Relaxed structures: CuIn2Se3Cl

In CuIn2Se3Cl, one In atom in 10 (site 1 of 2) was replaced by Hg or Pb. All runs used one cell of 35 atoms, in which the atoms and the lattice relaxed.

CuIn2Se3Cl (P1), relaxed in r2SCAN+rVV10:
35
Lattice="-8.3839 2.9216 5.6941 -2.6555 -8.6951 5.7647 8.548 -2.9509 5.813" pbc="T T T"
In -2.844 0.358 2.57
Se -1.353 -3.881 4.056
Cl -4.285 -1.097 4.163
Cl 1.342 -1.122 4.196
In -5.882 0.312 5.615
In -0.204 -5.509 5.667
Cu -8.294 2.725 5.805
Cu -2.616 -3.096 5.857
Cu 3.011 -3.121 5.891
Se -7.362 -1.241 7.037
Se -1.684 -7.063 7.089
Se -1.735 -1.267 7.07
Se 1.52 -4.356 7.202
Se 7.147 -4.381 7.235
Se -4.107 -4.33 7.168
In 0.077 -2.567 8.35
In -5.55 -2.542 8.316
In 0.128 -8.363 8.368
Se -4.059 -6.781 9.802
Se 1.568 -6.807 9.835
Se -4.11 -0.986 9.783
Se 1.517 -1.011 9.817
Cl -6.992 -3.996 9.909
Cl -1.365 -4.022 9.942
Cl 4.313 -9.843 9.994
In -2.911 -8.409 11.413
In 2.716 -8.434 11.447
In -2.961 -2.613 11.395
Cu -5.322 -5.995 11.603
Cu 0.305 -6.021 11.637
Se -4.441 -4.167 12.816
Se 1.237 -9.988 12.868
Se -1.186 -7.255 12.948
Se -6.813 -7.23 12.915
In -2.629 -5.467 14.096

Hg substituting for In (site 1 of 2) in CuIn2Se3Cl (P1), 1 in 10, relaxed in r2SCAN:
35
Lattice="-8.5033 3.0314 5.6989 -2.6049 -8.7055 5.7332 8.7406 -2.9929 5.8854" pbc="T T T"
In -2.896 0.41 2.54
Se -1.34 -3.911 4.118
Cl -4.33 -1.026 4.154
Cl 1.56 -1.285 4.264
In -5.92 0.382 5.613
In -0.117 -5.532 5.709
Cu 2.914 -2.881 5.687
Cu -8.355 2.786 5.838
Cu -2.511 -3.003 5.933
Se -7.379 -1.242 7.01
Se -1.556 -7.152 7.119
Se -4.105 -4.281 7.12
Se 1.617 -4.257 7.143
Se -1.737 -1.235 7.208
Se 7.283 -4.401 7.284
In -5.552 -2.502 8.32
In 0.225 -8.499 8.444
In 0.131 -2.535 8.375
Se -4.098 -6.706 9.716
Se 1.662 -6.848 9.845
Se -4.16 -0.949 9.835
Cl -7.008 -3.897 9.942
Se 1.597 -1.024 9.896
Cl 4.504 -9.838 10.043
Cl -1.298 -3.97 10.022
In -2.919 -2.54 11.424
In 2.898 -8.415 11.458
Hg -3 -8.151 11.536
Cu -5.277 -5.891 11.549
Cu 0.444 -6.073 11.694
Se 1.43 -10.01 12.837
Se -6.785 -7.143 12.852
Se -4.351 -4.139 12.858
Se -1.068 -7.226 13.047
In -2.494 -5.41 14.145

Hg substituting for In (site 1 of 2) in CuIn2Se3Cl (P1), 1 in 10, relaxed in PBEsol:
35
Lattice="-8.3369 2.9415 5.6378 -2.6183 -8.5313 5.6203 8.5983 -2.8373 5.8297" pbc="T T T"
In -2.848 0.365 2.526
Se -1.338 -3.768 4.003
Cl 1.506 -1.248 4.243
Cl -4.245 -1.077 4.15
In -0.157 -5.377 5.631
Cu 2.844 -2.754 5.582
In -5.838 0.386 5.565
Cu -8.211 2.744 5.732
Cu -2.509 -2.901 5.819
Se -1.641 -6.971 7.018
Se -4.003 -4.253 7.032
Se 1.629 -4.167 7.05
Se -7.319 -1.221 6.954
Se 3.918 -1.219 7.047
Se -1.758 -1.157 7.119
Se 7.208 -4.269 7.208
In -5.457 -2.473 8.22
In 0.175 -8.286 8.316
In 0.13 -2.447 8.269
Se -4.068 -6.526 9.544
Se 1.63 -6.607 9.668
Se -4.051 -0.865 9.669
Se 1.597 -0.876 9.737
Cl -6.88 -3.885 9.849
Cl 4.419 -9.633 9.94
Cl -1.238 -3.917 9.926
In 2.811 -8.17 11.324
In -2.859 -2.452 11.293
Hg -2.961 -7.932 11.374
Cu -5.255 -5.708 11.358
Cu 0.425 -5.839 11.506
Se -6.67 -7.026 12.68
Se -4.345 -4.009 12.71
Se -1.02 -7.067 12.861
In -2.464 -5.269 13.974

Pb substituting for In (site 1 of 2) in CuIn2Se3Cl (P1), 1 in 10, relaxed in r2SCAN:
35
Lattice="-8.6182 2.9977 5.7337 -2.6594 -8.8499 5.8685 8.7813 -3.0946 5.8781" pbc="T T T"
In -2.964 0.522 2.519
Cl 1.779 -1.393 4.034
Cl -4.364 -0.967 4.137
Se -1.48 -3.993 4.247
Pb -0.266 0.057 5.489
In -5.981 0.323 5.662
In -0.191 -5.641 5.758
Cu 3.009 -3.143 5.888
Cu -8.476 2.715 5.933
Cu -2.637 -3.195 6.134
Se -7.432 -1.294 7.084
Se -1.551 -7.29 7.212
Se 1.523 -4.386 7.234
Se -4.257 -4.449 7.286
Se 7.28 -4.444 7.359
Se -1.858 -1.408 7.364
In 0.334 -8.576 8.438
In -5.663 -2.596 8.431
In 0.032 -2.711 8.525
Se -4.158 -6.767 9.805
Se 1.624 -6.963 10.001
Cl -7.186 -3.977 10.008
Se 1.522 -1.17 9.976
Se -4.229 -1.094 9.96
Cl 4.424 -9.997 10.121
Cl -1.378 -4.128 10.18
In 2.795 -8.625 11.561
In -3.017 -2.694 11.567
Cu -5.35 -6.103 11.655
Cu 0.331 -6.24 11.842
Se 1.309 -10.192 12.97
Se -6.84 -7.339 12.971
Se -4.507 -4.281 12.952
Se -1.253 -7.378 13.114
In -2.702 -5.599 14.248

Pb substituting for In (site 1 of 2) in CuIn2Se3Cl (P1), 1 in 10, relaxed in PBEsol:
35
Lattice="-8.4223 2.9334 5.6744 -2.6481 -8.6937 5.7515 8.6196 -2.9534 5.8352" pbc="T T T"
In -2.899 0.489 2.494
Se -1.44 -3.867 4.129
Cl 1.722 -1.386 4.064
Cl -4.27 -0.995 4.115
In -5.875 0.337 5.613
In -0.205 -5.505 5.691
Cu 2.905 -2.942 5.713
Cu -8.282 2.67 5.844
Cu -2.578 -3.116 6.015
Se -7.35 -1.27 7.015
Se -1.61 -7.143 7.118
Se 1.562 -4.278 7.121
Se -4.133 -4.403 7.195
Se 7.184 -4.336 7.304
Se -1.86 -1.343 7.279
In 0.301 -8.403 8.326
In -5.546 -2.553 8.333
In 0.058 -2.627 8.422
Se -4.092 -6.574 9.609
Se 1.592 -6.733 9.828
Se -4.095 -1.002 9.797
Se 1.53 -1.022 9.831
Cl -7.016 -3.96 9.918
Cl 4.327 -9.8 10.024
Cl -1.311 -4.062 10.085
Pb -2.903 -8.552 11.228
In 2.717 -8.379 11.437
In -2.946 -2.596 11.445
Cu -5.272 -5.948 11.473
Cu 0.32 -6.041 11.666
Se 1.202 -9.938 12.81
Se -6.683 -7.237 12.809
Se -4.472 -4.164 12.807
Se -1.177 -7.231 12.981
In -2.641 -5.451 14.095

Pb substituting for In (site 1 of 2) in CuIn2Se3Cl (P1), 1 in 10, relaxed in r2SCAN+rVV10:
35
Lattice="-8.5149 2.8938 5.7178 -2.6963 -8.6902 5.8258 8.6404 -2.9803 5.8045" pbc="T T T"
In -2.932 0.478 2.525
Cl 1.75 -1.421 3.98
Cl -4.314 -1.039 4.134
Se -1.492 -3.877 4.188
Pb -0.289 0.014 5.447
In -5.926 0.273 5.648
In -0.231 -5.524 5.706
Cu 2.886 -2.975 5.756
Cu -8.395 2.663 5.886
Cu -2.658 -3.094 6.069
Se -7.415 -1.278 7.085
Se -1.636 -7.102 7.18
Se -4.209 -4.405 7.238
Se 1.508 -4.291 7.153
Se 7.194 -4.341 7.289
Se -1.904 -1.338 7.353
In 0.255 -8.397 8.365
In -5.641 -2.595 8.395
In -0.007 -2.664 8.459
Se -4.161 -6.632 9.742
Se 1.543 -6.771 9.9
Se -4.193 -1.076 9.883
Se 1.484 -1.098 9.873
Cl 4.302 -9.847 10.044
Cl -7.146 -4.01 9.958
Cl -1.393 -4.125 10.102
In 2.683 -8.442 11.461
In -3.012 -2.674 11.494
Cu -5.387 -5.969 11.565
Cu 0.213 -6.072 11.717
Se 1.168 -9.942 12.89
Se -6.807 -7.253 12.901
Se -4.559 -4.174 12.895
Se -1.302 -7.271 13.011
In -2.758 -5.517 14.154
